Relaxed structures from a DFT study of these cases:
- the reaction C2H5O* + H2 → EtOH + H* at a full inhibitor layer of ethanol (bound by EtOH → C2H5O* + ½ H2; 5.9 per nm²) on bare Mo(110)
- H2 adsorbed on a full inhibitor layer of ethanol (bound by EtOH → C2H5O* + ½ H2; 5.9 per nm²) on bare Mo(110)

They can include metastable forms and reference structures, such as a clean host or a free molecule. Learned potentials proposed many of the starting structures, and made any amorphous part.

A slab (C16H41Mo88O8), relaxed in r2SCAN+rVV10 with the first 44 atoms held:
153
Lattice="12.9631 0 0 -6.1003 11.8623 0 0 0 27.5" pbc="T T F"
Mo 6.482 0 6
Mo 9.15 0.539 6
Mo 11.819 1.078 6
Mo 1.525 1.618 6
Mo 4.194 2.157 6
Mo 6.863 2.696 6
Mo 9.532 3.235 6
Mo -0.762 3.774 6
Mo 1.906 4.314 6
Mo 4.575 4.853 6
Mo 7.244 5.392 6
Mo -3.05 5.931 6
Mo -0.381 6.47 6
Mo 2.288 7.01 6
Mo 4.956 7.549 6
Mo 7.625 8.088 6
Mo -2.669 8.627 6
Mo 0 9.166 6
Mo 2.669 9.706 6
Mo 5.338 10.245 6
Mo -4.956 10.784 6
Mo -2.288 11.323 6
Mo 0 0 8.223
Mo 2.669 0.539 8.223
Mo 5.338 1.078 8.223
Mo 8.007 1.618 8.223
Mo 10.676 2.157 8.223
Mo 0.381 2.696 8.223
Mo 3.05 3.235 8.223
Mo 5.719 3.774 8.223
Mo 8.388 4.314 8.223
Mo -1.906 4.853 8.223
Mo 0.763 5.392 8.223
Mo 3.431 5.931 8.223
Mo 6.1 6.47 8.223
Mo 8.769 7.01 8.223
Mo -1.525 7.549 8.223
Mo 1.144 8.088 8.223
Mo 3.813 8.627 8.223
Mo 6.482 9.166 8.223
Mo -3.813 9.706 8.223
Mo -1.144 10.245 8.223
Mo 1.525 10.784 8.223
Mo 4.194 11.323 8.223
Mo 11.831 1.058 10.449
Mo 1.54 1.606 10.439
Mo 4.19 2.172 10.446
Mo 9.539 3.216 10.448
Mo -2.686 8.633 10.417
Mo 2.673 9.722 10.426
Mo -4.973 10.769 10.443
Mo 6.491 0.002 10.463
Mo 9.15 0.536 10.453
Mo 6.866 2.704 10.463
Mo -0.752 3.774 10.455
Mo 1.899 4.31 10.456
Mo 4.577 4.875 10.456
Mo 7.265 5.406 10.455
Mo 9.891 5.931 10.454
Mo -0.39 6.464 10.469
Mo 2.284 7.009 10.478
Mo 4.949 7.549 10.465
Mo 7.614 8.064 10.469
Mo 0.004 9.168 10.473
Mo 5.326 10.237 10.465
Mo -2.265 11.342 10.48
Mo 5.738 3.746 12.525
Mo 0.041 0.105 12.629
Mo 2.578 0.482 12.597
Mo 7.976 1.665 12.601
Mo 10.595 2.168 12.593
Mo 0.266 2.696 12.615
Mo 3.124 3.233 12.613
Mo -1.91 4.818 12.57
Mo 3.398 5.802 12.633
Mo 8.845 7.049 12.626
Mo -1.542 7.527 12.621
Mo 1.202 8.126 12.573
Mo 6.476 9.226 12.633
Mo -3.761 9.745 12.581
Mo -1.198 10.198 12.587
Mo 1.57 10.843 12.645
Mo 4.154 11.202 12.611
Mo 5.402 1.131 12.745
Mo 8.4 4.368 12.738
Mo 0.814 5.432 12.737
Mo 6.079 6.489 12.702
Mo 3.784 8.525 12.658
H 8.071 8.634 13.695
O 3.613 1.586 14.071
O -0.367 4.253 14.073
O 7.746 5.99 14.125
O 4.441 6.915 14.122
O 0.037 7.136 14.079
O 5.805 10.877 14.08
O -0.13 11.311 14.079
O 9.103 2.613 14.168
C -0.188 7.495 15.447
H 9.349 1.103 15.521
C 3.304 1.526 15.467
H 6.956 1.879 15.517
C 9.069 2.163 15.524
H -1.634 3.627 15.528
C -0.661 4.119 15.465
C 7.77 6.171 15.542
C 4.337 6.642 15.525
H -0.392 8.567 15.472
H 1.447 9.789 15.542
C -0.194 11.179 15.508
C 5.816 11.165 15.484
H 11.734 0.38 15.593
H 2.217 1.573 15.554
H 3.35 6.21 15.707
H -3.122 6.671 15.687
H 7.429 7.192 15.747
H -1.018 10.496 15.746
H -5.009 11.325 15.659
H 3.62 0.551 15.849
H 0.377 2.284 15.8
H 3.635 3.622 15.783
H 5.076 5.875 15.772
H -1.099 6.991 15.78
H 5.657 0.293 15.93
H 9.503 4.945 15.857
H -0.762 5.116 15.894
H 4.976 10.629 15.937
H 1.9 11.441 15.925
H 1.372 3.731 16.045
H 7.048 5.471 15.976
H 1.869 7.687 15.998
H 3.813 8.661 16.021
H 7.333 9.713 15.988
C 7.709 2.37 16.138
H 5.041 2.622 16.141
H 9.831 2.707 16.094
C 9.146 5.945 16.112
H 5.54 8.315 16.137
C 1.122 10.691 16.066
C 7.129 10.778 16.123
C 3.953 2.668 16.214
C 0.377 3.305 16.19
H 7.456 3.431 16.18
H 1.199 6.077 16.288
C 0.983 7.146 16.327
C 4.546 7.905 16.32
H 1.027 10.472 17.133
H 7.674 1.957 17.15
H 9.127 6.05 17.2
H 7.104 11.001 17.194
H 3.668 2.639 17.269
H 0.154 3.276 17.26
H 0.769 7.424 17.362
H 4.436 7.712 17.391
